Relaxed structures: Hg0.3125Cd0.6875Se/Hg0.1875Zn0.8125Se0.0625Te0.9375 on CdSe0.75Te0.25(110)

Each layer is strained to the substrate's lattice, and an alloy is one quasirandom cell.

Bulk Hg0.3125Cd0.6875Se, strained in its (110) plane (11 Cd, 5 Hg and 16 Se atoms), relaxed in r2SCAN+rVV10:
32
Lattice="8.795 0 0 0 12.438 0 0 0 8.5362" pbc="T T T"
Se 2.2 4.702 1.085
Se 6.596 4.686 1.068
Cd 4.402 6.201 1.063
Cd 8.791 6.199 1.064
Se 2.2 10.889 1.055
Se 6.597 10.877 1.067
Hg 4.401 12.421 1.066
Hg 8.793 12.414 1.069
Se 4.399 1.586 3.216
Se 8.793 1.598 3.201
Cd 2.203 3.088 3.198
Cd 6.591 3.099 3.201
Se 4.418 7.779 3.201
Se 8.78 7.779 3.202
Hg 2.201 9.296 3.206
Cd 6.6 9.307 3.207
Se 2.2 4.705 5.312
Se 6.596 4.687 5.336
Cd 4.403 6.2 5.339
Cd 8.791 6.199 5.339
Se 6.579 10.89 5.337
Cd 4.396 12.415 5.33
Hg 8.789 12.414 5.335
Se 2.207 10.9 5.351
Se 4.409 1.58 7.453
Se 8.786 1.593 7.471
Hg 2.204 3.108 7.466
Cd 6.592 3.104 7.471
Se 4.398 7.789 7.469
Se 8.792 7.789 7.469
Cd 2.196 9.29 7.467
Cd 6.597 9.3 7.466

Bulk Hg0.1875Zn0.8125Se0.0625Te0.9375, strained in its (110) plane (3 Hg, 1 Se, 15 Te and 13 Zn atoms), relaxed in r2SCAN+rVV10:
32
Lattice="8.795 0 0 0 12.438 0 0 0 8.606" pbc="T T T"
Zn 4.368 6.266 1.001
Zn 4.373 0.021 1.091
Te 2.316 4.586 1.061
Te 6.462 4.613 1.053
Hg 0 6.164 1.111
Te 2.329 10.768 1.055
Hg 0.034 12.401 1.077
Te 6.474 10.866 1.171
Te 4.383 1.574 3.238
Te 0.006 1.691 3.309
Zn 2.242 3.13 3.251
Zn 6.544 3.137 3.254
Te 4.395 7.745 3.252
Te 8.791 7.881 3.332
Zn 2.244 9.313 3.263
Zn 6.547 9.306 3.285
Te 6.589 11.001 5.298
Zn 0.036 0.017 5.365
Zn 4.381 0.015 5.363
Te 2.216 4.697 5.378
Te 6.567 4.727 5.392
Zn 0.008 6.187 5.364
Te 2.231 10.898 5.392
Zn 4.372 6.252 5.47
Te 0.001 1.655 7.436
Te 0.114 7.788 7.436
Te 4.397 1.542 7.518
Zn 2.232 3.092 7.487
Zn 6.562 3.099 7.488
Se 4.284 7.659 7.525
Zn 2.342 9.236 7.487
Hg 6.496 9.244 7.493

A superlattice of the two layers (22 Cd, 16 Hg, 34 Se, 30 Te and 26 Zn atoms), relaxed in r2SCAN:
128
Lattice="8.795 0 0 0 12.438 0 0 0 34.2844" pbc="T T T"
Cd 4.369 6.159 0.938
Se 2.219 4.56 1.004
Se 6.559 4.594 0.988
Se 2.23 10.753 0.953
Hg 0.018 12.313 0.999
Hg 4.38 12.388 1.021
Cd 0.004 6.045 1.103
Se 6.574 10.838 1.124
Cd 6.588 2.981 3.134
Se 4.416 7.653 3.136
Hg 2.2 9.174 3.125
Se 0.001 1.484 3.173
Se 4.392 1.482 3.23
Cd 2.201 2.977 3.163
Se 8.775 7.661 3.207
Cd 6.593 9.191 3.195
Se 2.196 4.598 5.272
Se 6.594 4.569 5.279
Cd 4.403 6.087 5.294
Cd 8.784 6.085 5.346
Se 2.201 10.777 5.285
Se 6.575 10.774 5.326
Cd 4.389 12.295 5.332
Hg 8.784 12.304 5.312
Se 4.407 1.461 7.45
Se 8.783 1.482 7.445
Hg 2.206 2.992 7.422
Cd 6.587 2.994 7.423
Se 4.394 7.666 7.437
Cd 2.199 9.184 7.413
Cd 6.589 9.182 7.447
Se 8.792 7.682 7.46
Se 2.203 4.585 9.584
Se 6.59 4.572 9.563
Cd 4.399 6.095 9.589
Cd 8.792 6.076 9.577
Se 2.2 10.77 9.551
Se 6.593 10.767 9.577
Hg 0 12.302 9.584
Hg 4.396 12.311 9.616
Se 8.793 1.479 11.717
Cd 2.197 2.977 11.699
Cd 6.597 2.988 11.696
Se 4.419 7.652 11.75
Se 8.776 7.651 11.714
Hg 2.197 9.161 11.689
Cd 6.601 9.185 11.702
Se 4.398 1.479 11.76
Se 2.205 4.577 13.824
Se 6.589 4.568 13.841
Se 2.218 10.779 13.836
Se 6.576 10.784 13.818
Cd 0.001 6.066 13.856
Cd 4.396 6.075 13.903
Hg 0.005 12.293 13.868
Cd 4.393 12.305 13.876
Se 0.002 1.539 15.947
Se 0.002 7.749 15.909
Cd 6.566 9.189 15.934
Hg 2.238 3.021 16.019
Cd 6.564 2.979 15.969
Cd 2.228 9.197 15.968
Se 4.408 1.404 16.058
Se 4.398 7.628 16.082
Zn 4.4 0.094 18.136
Hg 8.787 0.065 18.193
Te 2.314 4.738 18.231
Te 6.481 4.7 18.215
Zn 4.415 6.349 18.186
Hg 8.778 6.298 18.172
Te 2.309 10.917 18.21
Te 6.483 10.906 18.17
Te 4.403 1.668 20.292
Zn 6.557 9.431 20.346
Te 0.005 1.796 20.409
Zn 2.251 3.213 20.373
Zn 6.553 3.247 20.412
Te 4.402 7.872 20.382
Te 0.003 7.999 20.404
Zn 2.247 9.435 20.383
Zn 4.385 0.127 22.431
Zn 0.02 6.302 22.437
Te 6.592 11.109 22.374
Zn 0.04 0.118 22.464
Te 2.224 4.801 22.488
Te 6.573 4.848 22.523
Te 2.236 11.009 22.512
Zn 4.373 6.366 22.581
Te 0.005 1.763 24.531
Te 0.129 7.889 24.525
Te 4.402 1.653 24.594
Zn 2.236 3.203 24.6
Zn 6.569 3.208 24.606
Se 4.295 7.778 24.626
Zn 2.349 9.348 24.601
Hg 6.523 9.36 24.579
Zn 4.366 6.372 26.692
Hg 0.035 0.071 26.777
Zn 4.377 0.136 26.771
Te 2.317 4.69 26.781
Te 6.46 4.721 26.775
Hg 0 6.27 26.816
Te 2.332 10.883 26.771
Te 6.474 10.977 26.871
Te 4.385 1.681 28.923
Te 4.391 7.864 28.92
Te 8.794 1.805 29.014
Zn 2.24 3.232 28.981
Zn 6.54 3.256 28.989
Te 8.79 8.001 29.035
Zn 2.244 9.433 28.987
Zn 6.544 9.424 28.994
Te 6.579 11.11 31.024
Zn 0.021 0.134 31.059
Zn 4.369 0.135 31.052
Te 2.203 4.811 31.095
Te 6.564 4.852 31.11
Zn 0.003 6.31 31.06
Zn 4.357 6.377 31.121
Te 2.212 11.018 31.113
Te 4.394 1.74 33.143
Se 4.276 7.833 33.123
Te 8.79 1.726 33.166
Zn 2.189 3.23 33.232
Zn 6.597 3.244 33.229
Te 0.126 7.816 33.205
Hg 6.549 9.324 33.196
Zn 2.299 9.358 33.211
